Relaxed structures: Pa-3 PtP2(110) on F-43m InSb(110)

2 cells of PtP2(110) on 3 of InSb(110), with [1-10] along [1-1-2]; the film is strained by −1.1% and −1.1% in the plane and +0.8% along its normal. The learned potential PET-MAD placed the film on the substrate, for up to three pairs of terminations. DFT then relaxed up to 6 Å on each side of the interface, with the rest of the substrate held and the rest of the film rigid, and the same atoms of each slab alone.

The strained slab of Pa-3 PtP2(110) alone (88 P and 44 Pt atoms), relaxed in r2SCAN+rVV10:
132
Lattice="4.6157 6.5275 0 -9.2313 6.5275 0 0 0 35.84" pbc="T T F"
P 3.038 5.291 6.853
P -1.577 8.555 6.853
P -0.383 2.665 7.604
P -4.998 5.929 7.604
P -0.308 0.438 7.832
P -4.924 3.702 7.832
Pt -2.605 3.22 7.925
Pt -7.221 6.484 7.925
Pt -0.221 6.808 7.907
Pt -4.836 10.072 7.907
P 1.573 5.368 8.552
P -3.043 8.631 8.552
P -1.914 5.334 8.705
P -6.529 8.597 8.705
Pt 0.897 3.272 9.675
Pt -3.719 6.535 9.675
P -2.671 1.994 9.809
P -7.287 5.257 9.809
Pt 3.211 6.554 9.889
P -0.092 7.865 9.888
Pt -1.404 9.818 9.889
P -4.708 11.129 9.887
P -0.905 4.583 10.56
P -5.52 7.847 10.56
P 0.274 1.337 10.918
P -4.341 4.6 10.918
Pt -2.546 3.318 11.799
P 2.025 3.82 11.78
Pt -0.257 6.54 11.816
Pt -7.162 6.582 11.799
P -2.591 7.084 11.78
Pt -4.873 9.804 11.816
P 2.049 5.983 11.856
P -2.566 9.247 11.855
P -0.754 2.026 12.704
P -5.37 5.289 12.704
P 0.403 8.549 12.957
P -4.212 11.813 12.957
P -2.422 4.556 13.846
P -0.391 5.299 13.846
P -7.038 7.82 13.846
P -5.006 8.563 13.846
Pt 0.905 3.297 13.854
Pt -3.71 6.56 13.854
Pt 3.219 6.565 13.85
Pt -1.397 9.829 13.85
P 1.411 7.837 14.741
P -3.205 11.101 14.741
P 2.563 4.578 14.992
P -2.053 7.842 14.992
P -0.265 0.59 15.889
P -0.24 2.749 15.89
Pt -2.561 3.3 15.883
P -4.88 3.853 15.889
P -4.855 6.013 15.89
Pt -7.177 6.564 15.883
Pt -0.25 6.562 15.879
Pt -4.865 9.826 15.879
P 1.554 5.289 16.775
P -3.062 8.553 16.775
P -1.905 5.285 17.028
P -6.52 8.549 17.028
P -2.699 2.035 17.917
Pt 0.911 3.301 17.922
P -7.314 5.299 17.917
Pt -3.705 6.565 17.922
Pt 3.213 6.56 17.925
P -0.114 7.82 17.917
Pt -1.403 9.824 17.925
P -4.73 11.083 17.917
P -0.897 4.573 18.812
P -5.512 7.837 18.812
P 0.255 1.315 19.063
P -4.361 4.578 19.063
Pt -2.557 3.298 19.95
P 2.043 3.853 19.96
P 2.068 6.013 19.961
Pt -7.173 6.562 19.95
Pt -0.253 6.564 19.954
P -2.572 7.117 19.96
P -2.548 9.276 19.961
Pt -4.869 9.828 19.954
P -0.754 2.026 20.847
P -5.37 5.289 20.847
P 0.403 8.549 21.099
P -4.212 11.813 21.099
Pt 0.905 3.297 21.997
P -2.422 4.556 21.988
P -0.391 5.299 21.988
Pt -3.71 6.56 21.997
Pt 3.219 6.565 21.993
P -7.038 7.82 21.988
P -5.006 8.563 21.988
Pt -1.397 9.829 21.993
P 1.411 7.837 22.884
P -3.205 11.101 22.884
P 2.563 4.578 23.135
P -2.053 7.842 23.135
P -0.223 0.618 23.982
Pt -2.544 3.317 24.014
P -4.838 3.882 23.982
Pt -7.16 6.581 24.014
Pt -0.259 6.55 24.035
Pt -4.874 9.814 24.035
P -0.216 2.773 24.055
P -4.832 6.037 24.055
P 1.537 5.262 24.918
P -3.079 8.526 24.918
P -1.91 5.278 25.273
P -6.526 8.542 25.273
Pt 3.23 6.566 25.922
Pt -1.386 9.829 25.922
P -2.69 1.999 25.951
P -7.306 5.263 25.951
P -0.118 7.868 26.017
P -4.733 11.132 26.017
Pt 0.897 3.324 26.168
Pt -3.718 6.588 26.168
P -0.925 4.536 27.128
P -5.541 7.8 27.128
P 0.236 1.232 27.304
P -4.38 4.495 27.304
Pt -0.239 6.653 27.926
Pt -4.854 9.917 27.926
Pt -2.598 3.068 27.953
P 2.07 6.179 27.974
Pt -7.213 6.332 27.953
P -2.546 9.443 27.974
P 2.152 3.969 28.211
P -2.463 7.233 28.211
P -1.316 1.325 28.944
P -5.932 4.589 28.944
